Relaxed structures from a DFT study of these cases:
- a 2-atom Mo cluster on Mo(110)
- a single Mo adatom on Mo(110)
- a 3-atom Mo cluster on Mo(110)
- a 4-atom Mo cluster on Mo(110)
- a 5-atom Mo cluster on Mo(110)
- a 6-atom Mo cluster on Mo(110)

They can include metastable forms and reference structures, such as a clean host or a free molecule. Learned potentials proposed many of the starting structures, and made any amorphous part.

A slab (Mo102), relaxed in r2SCAN+rVV10 with the first 48 atoms held:
102
Lattice="10.8887 -7.6995 0 7.2591 10.266 0 0 0 25.2" pbc="T T F"
Mo 7.259 -5.133 2
Mo 9.981 -5.133 2
Mo 3.63 -2.566 2
Mo 6.352 -2.566 2
Mo 9.074 -2.566 2
Mo 11.796 -2.566 2
Mo 0 0 2
Mo 2.722 0 2
Mo 5.444 0 2
Mo 8.166 0 2
Mo 10.889 0 2
Mo 13.611 0 2
Mo 1.815 2.566 2
Mo 4.537 2.566 2
Mo 7.259 2.566 2
Mo 9.981 2.566 2
Mo 12.704 2.566 2
Mo 15.426 2.566 2
Mo 3.63 5.133 2
Mo 6.352 5.133 2
Mo 9.074 5.133 2
Mo 11.796 5.133 2
Mo 5.444 7.7 2
Mo 8.166 7.7 2
Mo 9.074 -6.416 4.223
Mo 5.444 -3.85 4.223
Mo 8.166 -3.85 4.223
Mo 10.889 -3.85 4.223
Mo 1.815 -1.283 4.223
Mo 4.537 -1.283 4.223
Mo 7.259 -1.283 4.223
Mo 9.981 -1.283 4.223
Mo 12.704 -1.283 4.223
Mo 0.907 1.283 4.223
Mo 3.63 1.283 4.223
Mo 6.352 1.283 4.223
Mo 9.074 1.283 4.223
Mo 11.796 1.283 4.223
Mo 14.518 1.283 4.223
Mo 2.722 3.85 4.223
Mo 5.444 3.85 4.223
Mo 8.166 3.85 4.223
Mo 10.889 3.85 4.223
Mo 13.611 3.85 4.223
Mo 4.537 6.416 4.223
Mo 7.259 6.416 4.223
Mo 9.981 6.416 4.223
Mo 6.352 8.983 4.223
Mo 7.258 -5.13 6.429
Mo 12.706 -5.109 6.448
Mo 9.073 -2.568 6.427
Mo 11.815 -2.555 6.432
Mo 8.167 0.019 6.429
Mo 10.901 0.021 6.422
Mo 12.687 2.545 6.421
Mo 15.422 2.532 6.432
Mo 7.254 2.573 6.449
Mo 6.353 5.13 6.448
Mo 11.773 5.125 6.434
Mo 5.444 7.68 6.434
Mo 10.887 -7.696 6.46
Mo 9.972 -5.123 6.484
Mo 6.354 -2.571 6.476
Mo 2.73 0.002 6.476
Mo 5.456 0.006 6.459
Mo 13.621 -0.014 6.463
Mo 4.538 2.56 6.456
Mo 9.964 2.577 6.456
Mo 3.639 5.126 6.456
Mo 9.066 5.139 6.452
Mo 8.164 7.699 6.46
Mo 10.884 7.691 6.464
Mo 10.027 -1.238 8.492
Mo 13.563 3.793 8.498
Mo 12.719 -1.317 8.578
Mo 3.648 1.257 8.63
Mo 6.342 1.28 8.609
Mo 9.051 1.299 8.577
Mo 11.783 1.284 8.55
Mo 14.511 1.257 8.59
Mo 2.726 3.839 8.585
Mo 5.447 3.853 8.585
Mo 8.165 3.857 8.586
Mo 10.86 3.861 8.586
Mo 4.577 6.419 8.576
Mo 7.271 6.426 8.591
Mo 9.975 6.45 8.622
Mo 10.88 -3.867 8.72
Mo 1.849 -1.289 8.677
Mo 4.538 -1.29 8.689
Mo 7.261 -1.24 8.707
Mo 0.954 1.277 8.711
Mo 17.25 1.327 8.655
Mo 16.273 3.819 8.725
Mo 12.67 6.408 8.713
Mo 8.139 -3.826 8.812
Mo 10.921 -7.626 10.571
Mo 6.264 -2.498 10.65
Mo 9.221 -2.173 10.58
Mo 14.255 4.844 10.577
Mo 9.937 -5.249 10.665
Mo 8.072 -3.755 11.82

A slab (Mo102), relaxed in RPBE with the first 48 atoms held:
102
Lattice="10.9981 -7.7769 0 7.3321 10.3691 0 0 0 25.4533" pbc="T T F"
Mo 7.332 -5.185 2.02
Mo 10.081 -5.185 2.02
Mo 3.667 -2.592 2.02
Mo 6.416 -2.592 2.02
Mo 9.165 -2.592 2.02
Mo 11.915 -2.592 2.02
Mo 0 0 2.02
Mo 2.749 0 2.02
Mo 5.499 0 2.02
Mo 8.248 0 2.02
Mo 10.998 0 2.02
Mo 13.748 0 2.02
Mo 1.833 2.592 2.02
Mo 4.583 2.592 2.02
Mo 7.332 2.592 2.02
Mo 10.081 2.592 2.02
Mo 12.832 2.592 2.02
Mo 15.581 2.592 2.02
Mo 3.667 5.185 2.02
Mo 6.416 5.185 2.02
Mo 9.165 5.185 2.02
Mo 11.915 5.185 2.02
Mo 5.499 7.777 2.02
Mo 8.248 7.777 2.02
Mo 9.165 -6.481 4.265
Mo 5.499 -3.889 4.265
Mo 8.248 -3.889 4.265
Mo 10.998 -3.889 4.265
Mo 1.833 -1.296 4.265
Mo 4.583 -1.296 4.265
Mo 7.332 -1.296 4.265
Mo 10.081 -1.296 4.265
Mo 12.832 -1.296 4.265
Mo 0.916 1.296 4.265
Mo 3.667 1.296 4.265
Mo 6.416 1.296 4.265
Mo 9.165 1.296 4.265
Mo 11.915 1.296 4.265
Mo 14.664 1.296 4.265
Mo 2.749 3.889 4.265
Mo 5.499 3.889 4.265
Mo 8.248 3.889 4.265
Mo 10.998 3.889 4.265
Mo 13.748 3.889 4.265
Mo 4.583 6.48 4.265
Mo 7.332 6.48 4.265
Mo 10.081 6.48 4.265
Mo 6.416 9.073 4.265
Mo 11.011 -7.756 6.485
Mo 7.339 -5.182 6.536
Mo 10.097 -5.171 6.514
Mo 3.669 -2.592 6.527
Mo 6.419 -2.592 6.521
Mo 9.163 -2.591 6.514
Mo 11.904 -2.59 6.527
Mo 14.644 -2.606 6.514
Mo 2.761 0.021 6.484
Mo 5.513 0.017 6.505
Mo 8.254 0 6.513
Mo 10.993 0 6.513
Mo 13.734 -0.018 6.505
Mo 1.856 2.61 6.519
Mo 4.603 2.606 6.514
Mo 7.343 2.59 6.527
Mo 10.084 2.591 6.514
Mo 12.828 2.592 6.521
Mo 15.578 2.592 6.527
Mo 6.392 5.167 6.519
Mo 9.149 5.171 6.513
Mo 11.908 5.182 6.536
Mo 5.488 7.756 6.485
Mo 8.236 7.756 6.485
Mo 13.739 -3.877 8.644
Mo 5.508 3.877 8.644
Mo 5.537 -3.914 8.733
Mo 8.239 -3.897 8.692
Mo 10.965 -3.888 8.672
Mo 1.827 -1.287 8.703
Mo 7.333 -1.32 8.67
Mo 10.081 -1.284 8.666
Mo 12.821 -1.265 8.661
Mo 15.575 -1.273 8.708
Mo 3.672 1.274 8.708
Mo 6.425 1.264 8.661
Mo 9.166 1.283 8.666
Mo 11.913 1.32 8.67
Mo 8.281 3.888 8.672
Mo 11.008 3.897 8.692
Mo 13.709 3.914 8.733
Mo 6.422 9.064 8.704
Mo 11.914 -6.438 8.751
Mo 4.621 -1.317 8.779
Mo 14.624 1.317 8.779
Mo 16.486 3.874 8.796
Mo 7.333 6.438 8.751
Mo 10.093 6.494 8.796
Mo 3.584 -2.467 10.739
Mo 2.741 -0.055 10.727
Mo 16.502 0.057 10.726
Mo 15.661 2.466 10.738
Mo 8.174 7.878 10.78
Mo 7.411 10.268 10.781

A slab (Mo102), relaxed in PBEsol with the first 48 atoms held:
102
Lattice="10.8412 -7.6659 0 7.2275 10.2212 0 0 0 25.0901" pbc="T T F"
Mo 7.227 -5.111 1.991
Mo 9.938 -5.111 1.991
Mo 3.614 -2.555 1.991
Mo 6.324 -2.555 1.991
Mo 9.034 -2.555 1.991
Mo 11.745 -2.555 1.991
Mo 0 0 1.991
Mo 2.71 0 1.991
Mo 5.42 0 1.991
Mo 8.13 0 1.991
Mo 10.841 0 1.991
Mo 13.552 0 1.991
Mo 1.807 2.555 1.991
Mo 4.517 2.555 1.991
Mo 7.227 2.555 1.991
Mo 9.937 2.555 1.991
Mo 12.649 2.555 1.991
Mo 15.359 2.555 1.991
Mo 3.614 5.111 1.991
Mo 6.324 5.111 1.991
Mo 9.035 5.111 1.991
Mo 11.745 5.111 1.991
Mo 5.42 7.666 1.991
Mo 8.13 7.666 1.991
Mo 9.034 -6.388 4.205
Mo 5.42 -3.833 4.205
Mo 8.13 -3.833 4.205
Mo 10.841 -3.833 4.205
Mo 1.807 -1.277 4.205
Mo 4.517 -1.277 4.205
Mo 7.227 -1.278 4.205
Mo 9.938 -1.278 4.205
Mo 12.649 -1.277 4.205
Mo 0.903 1.277 4.205
Mo 3.614 1.277 4.205
Mo 6.324 1.277 4.205
Mo 9.034 1.277 4.205
Mo 11.745 1.277 4.205
Mo 14.455 1.277 4.205
Mo 2.71 3.833 4.205
Mo 5.42 3.833 4.205
Mo 8.13 3.833 4.205
Mo 10.841 3.833 4.205
Mo 13.552 3.833 4.205
Mo 4.517 6.388 4.205
Mo 7.227 6.388 4.205
Mo 9.938 6.388 4.205
Mo 6.324 8.944 4.205
Mo 10.853 -7.645 6.387
Mo 7.232 -5.11 6.439
Mo 9.949 -5.101 6.419
Mo 3.618 -2.558 6.429
Mo 6.326 -2.559 6.425
Mo 9.031 -2.557 6.419
Mo 11.734 -2.553 6.432
Mo 14.438 -2.566 6.422
Mo 2.72 0.02 6.386
Mo 5.431 0.012 6.412
Mo 8.135 -0.002 6.417
Mo 10.838 0.002 6.417
Mo 13.541 -0.012 6.412
Mo 1.828 2.571 6.425
Mo 4.535 2.567 6.422
Mo 7.238 2.553 6.432
Mo 9.941 2.557 6.419
Mo 12.646 2.559 6.425
Mo 15.354 2.558 6.429
Mo 6.303 5.095 6.425
Mo 9.023 5.101 6.419
Mo 11.739 5.11 6.439
Mo 5.411 7.646 6.386
Mo 8.119 7.645 6.386
Mo 13.543 -3.817 8.527
Mo 7.234 -1.296 8.549
Mo 9.938 -1.265 8.546
Mo 12.635 -1.248 8.542
Mo 6.337 1.249 8.542
Mo 9.035 1.265 8.546
Mo 11.739 1.296 8.55
Mo 5.43 3.817 8.527
Mo 11.749 -6.335 8.621
Mo 5.458 -3.853 8.607
Mo 8.126 -3.836 8.571
Mo 10.812 -3.826 8.554
Mo 1.799 -1.269 8.56
Mo 4.557 -1.291 8.646
Mo 15.348 -1.262 8.586
Mo 3.624 1.263 8.585
Mo 14.415 1.291 8.645
Mo 8.161 3.826 8.554
Mo 10.846 3.837 8.571
Mo 13.514 3.854 8.607
Mo 7.223 6.335 8.621
Mo 6.331 8.935 8.559
Mo 16.254 3.828 8.663
Mo 9.945 6.394 8.662
Mo 3.515 -2.428 10.577
Mo 2.692 -0.055 10.565
Mo 16.281 0.056 10.565
Mo 15.456 2.427 10.576
Mo 8.056 7.763 10.619
Mo 7.304 10.124 10.619

A slab (Mo102), relaxed in RPBE with the first 48 atoms held:
102
Lattice="10.9981 -7.7769 0 7.3321 10.3691 0 0 0 25.4533" pbc="T T F"
Mo 7.332 -5.185 2.02
Mo 10.081 -5.185 2.02
Mo 3.667 -2.592 2.02
Mo 6.416 -2.592 2.02
Mo 9.165 -2.592 2.02
Mo 11.915 -2.592 2.02
Mo 0 0 2.02
Mo 2.749 0 2.02
Mo 5.499 0 2.02
Mo 8.248 0 2.02
Mo 10.998 0 2.02
Mo 13.748 0 2.02
Mo 1.833 2.592 2.02
Mo 4.583 2.592 2.02
Mo 7.332 2.592 2.02
Mo 10.081 2.592 2.02
Mo 12.832 2.592 2.02
Mo 15.581 2.592 2.02
Mo 3.667 5.185 2.02
Mo 6.416 5.185 2.02
Mo 9.165 5.185 2.02
Mo 11.915 5.185 2.02
Mo 5.499 7.777 2.02
Mo 8.248 7.777 2.02
Mo 9.165 -6.481 4.265
Mo 5.499 -3.889 4.265
Mo 8.248 -3.889 4.265
Mo 10.998 -3.889 4.265
Mo 1.833 -1.296 4.265
Mo 4.583 -1.296 4.265
Mo 7.332 -1.296 4.265
Mo 10.081 -1.296 4.265
Mo 12.832 -1.296 4.265
Mo 0.916 1.296 4.265
Mo 3.667 1.296 4.265
Mo 6.416 1.296 4.265
Mo 9.165 1.296 4.265
Mo 11.915 1.296 4.265
Mo 14.664 1.296 4.265
Mo 2.749 3.889 4.265
Mo 5.499 3.889 4.265
Mo 8.248 3.889 4.265
Mo 10.998 3.889 4.265
Mo 13.748 3.889 4.265
Mo 4.583 6.48 4.265
Mo 7.332 6.48 4.265
Mo 10.081 6.48 4.265
Mo 6.416 9.073 4.265
Mo 10.994 -7.77 6.532
Mo 7.331 -5.183 6.495
Mo 12.829 -5.158 6.513
Mo 6.421 -2.599 6.548
Mo 9.165 -2.593 6.493
Mo 11.932 -2.58 6.496
Mo 2.758 0.003 6.544
Mo 5.513 0.003 6.526
Mo 8.25 0.019 6.492
Mo 11.012 0.022 6.482
Mo 13.759 -0.015 6.525
Mo 4.583 2.584 6.521
Mo 7.327 2.598 6.514
Mo 10.064 2.604 6.518
Mo 12.814 2.569 6.481
Mo 15.577 2.555 6.497
Mo 3.674 5.177 6.521
Mo 6.417 5.182 6.513
Mo 9.159 5.193 6.516
Mo 11.892 5.176 6.498
Mo 5.499 7.758 6.496
Mo 8.245 7.779 6.527
Mo 10.997 7.768 6.53
Mo 10.069 -5.174 6.558
Mo 10.13 -1.245 8.571
Mo 11.901 1.297 8.621
Mo 13.696 3.826 8.578
Mo 12.844 -1.332 8.655
Mo 3.687 1.273 8.703
Mo 6.41 1.293 8.687
Mo 9.143 1.312 8.653
Mo 14.657 1.267 8.663
Mo 17.424 1.345 8.745
Mo 2.749 3.88 8.661
Mo 5.503 3.892 8.662
Mo 8.248 3.895 8.664
Mo 10.969 3.9 8.663
Mo 4.622 6.485 8.654
Mo 7.342 6.491 8.669
Mo 10.077 6.513 8.701
Mo 10.984 -3.905 8.814
Mo 1.873 -1.304 8.754
Mo 4.585 -1.301 8.771
Mo 7.341 -1.254 8.8
Mo 0.963 1.288 8.806
Mo 16.429 3.854 8.82
Mo 12.798 6.47 8.807
Mo 8.216 -3.862 8.914
Mo 11.036 -7.702 10.677
Mo 9.325 -2.207 10.692
Mo 14.39 4.898 10.685
Mo 10.024 -5.303 10.772
Mo 6.335 -2.524 10.76
Mo 8.15 -3.795 11.959

A slab (Mo102), relaxed in PBEsol with the first 48 atoms held:
102
Lattice="10.8412 -7.6659 0 7.2275 10.2212 0 0 0 25.0901" pbc="T T F"
Mo 7.227 -5.111 1.991
Mo 9.938 -5.111 1.991
Mo 3.614 -2.555 1.991
Mo 6.324 -2.555 1.991
Mo 9.034 -2.555 1.991
Mo 11.745 -2.555 1.991
Mo 0 0 1.991
Mo 2.71 0 1.991
Mo 5.42 0 1.991
Mo 8.13 0 1.991
Mo 10.841 0 1.991
Mo 13.552 0 1.991
Mo 1.807 2.555 1.991
Mo 4.517 2.555 1.991
Mo 7.227 2.555 1.991
Mo 9.937 2.555 1.991
Mo 12.649 2.555 1.991
Mo 15.359 2.555 1.991
Mo 3.614 5.111 1.991
Mo 6.324 5.111 1.991
Mo 9.035 5.111 1.991
Mo 11.745 5.111 1.991
Mo 5.42 7.666 1.991
Mo 8.13 7.666 1.991
Mo 9.034 -6.388 4.205
Mo 5.42 -3.833 4.205
Mo 8.13 -3.833 4.205
Mo 10.841 -3.833 4.205
Mo 1.807 -1.277 4.205
Mo 4.517 -1.277 4.205
Mo 7.227 -1.278 4.205
Mo 9.938 -1.278 4.205
Mo 12.649 -1.277 4.205
Mo 0.903 1.277 4.205
Mo 3.614 1.277 4.205
Mo 6.324 1.277 4.205
Mo 9.034 1.277 4.205
Mo 11.745 1.277 4.205
Mo 14.455 1.277 4.205
Mo 2.71 3.833 4.205
Mo 5.42 3.833 4.205
Mo 8.13 3.833 4.205
Mo 10.841 3.833 4.205
Mo 13.552 3.833 4.205
Mo 4.517 6.388 4.205
Mo 7.227 6.388 4.205
Mo 9.938 6.388 4.205
Mo 6.324 8.944 4.205
Mo 10.84 -7.658 6.432
Mo 7.227 -5.106 6.398
Mo 12.643 -5.09 6.419
Mo 9.032 -2.559 6.396
Mo 11.76 -2.549 6.403
Mo 2.718 0.002 6.446
Mo 5.431 -0.001 6.43
Mo 8.129 0.014 6.399
Mo 10.854 0.021 6.385
Mo 13.563 -0.014 6.428
Mo 4.516 2.547 6.426
Mo 12.632 2.533 6.384
Mo 15.357 2.525 6.401
Mo 7.221 2.559 6.418
Mo 9.92 2.568 6.423
Mo 3.623 5.102 6.425
Mo 6.327 5.11 6.418
Mo 9.03 5.121 6.42
Mo 11.726 5.107 6.404
Mo 5.425 7.652 6.405
Mo 8.132 7.671 6.431
Mo 10.841 7.66 6.434
Mo 9.925 -5.101 6.458
Mo 6.328 -2.561 6.451
Mo 9.992 -1.219 8.447
Mo 12.666 -1.311 8.537
Mo 14.445 1.243 8.545
Mo 9.014 1.299 8.534
Mo 11.732 1.276 8.503
Mo 2.715 3.827 8.541
Mo 5.429 3.842 8.542
Mo 8.129 3.837 8.546
Mo 10.807 3.842 8.543
Mo 13.493 3.76 8.454
Mo 4.551 6.389 8.534
Mo 7.236 6.391 8.549
Mo 1.839 -1.286 8.629
Mo 4.519 -1.278 8.644
Mo 3.64 1.262 8.58
Mo 6.319 1.28 8.566
Mo 17.172 1.318 8.615
Mo 9.929 6.414 8.579
Mo 10.83 -3.842 8.683
Mo 7.243 -1.232 8.665
Mo 0.95 1.278 8.667
Mo 16.191 3.796 8.68
Mo 12.614 6.371 8.67
Mo 8.102 -3.809 8.764
Mo 10.862 -7.582 10.513
Mo 9.199 -2.168 10.523
Mo 14.178 4.815 10.518
Mo 9.876 -5.223 10.615
Mo 6.252 -2.495 10.595
Mo 8.035 -3.746 11.764
